Relaxed crystal structures

Fe23B6 (Fm-3m), relaxed in r2SCAN:
{"group": "Fm-3m", "cell": {"a": 10.666}, "sites": [["Fe", "4a", 0, 0, 0], ["Fe", "8c", 0.25, 0.25, 0.25], ["Fe", "32f", 0.383, 0.383, 0.383], ["Fe", "48h", 0, 0.1719, 0.1719], ["B", "24e", 0.2748, 0, 0]]}
